Relaxed surfaces of La6P5 (C2/m)

Miller indices refer to the conventional cell with roughly a = 7.4 Å, b = 12.7 Å, c = 7.4 Å, beta = 109.5°. A slab's termination, or an adsorbate's site, needn't be the most stable one. Unless it was free, the lattice is the bulk crystal's, which may come from another functional.

A (131) slab with N added as an adsorbate (18 La, 1 N and 15 P atoms, net moment 1.3 μB), relaxed in RPBE with the first 21 atoms held:
34
Lattice="9.5882 0 0 3.8355 11.5161 0 0 0 21.9294" pbc="T T F"
P 3.835 11.491 6.636
La 6.75 0.975 6.734
P 3.869 1.911 6.72
P 7.653 3.852 6.664
P 1.95 5.775 6.677
P 9.56 9.603 6.671
La 10.532 2.873 6.806
La 4.763 4.651 6.823
La 8.78 6.648 6.804
La 12.319 8.71 6.807
La 6.76 10.71 6.794
P 0.958 2.877 9.739
La 7.706 3.895 9.701
P 4.81 4.785 9.722
La 1.94 5.761 9.66
P 8.628 6.72 9.715
P 12.446 8.655 9.708
La 9.55 9.545 9.729
P 6.71 10.563 9.691
La 3.883 11.499 9.666
La 3.784 1.941 9.764
La 5.757 7.675 9.818
N 10.948 5.491 12.214
La 10.633 3.2 12.602
La 4.923 4.788 12.628
La 8.955 6.592 12.612
La 12.503 8.759 12.615
La 6.754 0.971 12.73
P 7.645 3.827 12.718
P 5.675 7.676 12.722
P 9.64 9.623 12.722
La 6.715 10.576 12.663
P 13.403 11.496 12.673
P 3.897 1.968 12.759

A (131) slab (18 La and 15 P atoms, net moment 2.5 μB), relaxed in RPBE with the first 21 atoms held:
33
Lattice="9.5882 0 0 3.8355 11.5161 0 0 0 21.9294" pbc="T T F"
P 3.835 11.491 6.636
La 6.75 0.975 6.734
P 3.869 1.911 6.72
P 7.653 3.852 6.664
P 1.95 5.775 6.677
P 9.56 9.603 6.671
La 10.532 2.873 6.806
La 4.763 4.651 6.823
La 8.78 6.648 6.804
La 12.319 8.71 6.807
La 6.76 10.71 6.794
P 0.958 2.877 9.739
La 7.706 3.895 9.701
P 4.81 4.785 9.722
La 1.94 5.761 9.66
P 8.628 6.72 9.715
P 12.446 8.655 9.708
La 9.55 9.545 9.729
P 6.71 10.563 9.691
La 3.883 11.499 9.666
La 3.784 1.941 9.764
La 5.727 7.68 9.769
La 0.908 2.729 12.635
La 4.938 4.73 12.622
La 8.477 6.795 12.625
La 12.498 8.79 12.605
La 6.728 10.569 12.621
P 9.553 0.014 12.707
La 6.672 0.949 12.688
P 3.832 1.948 12.793
P 7.694 3.836 12.756
P 5.719 7.664 12.751
P 9.604 9.586 12.767
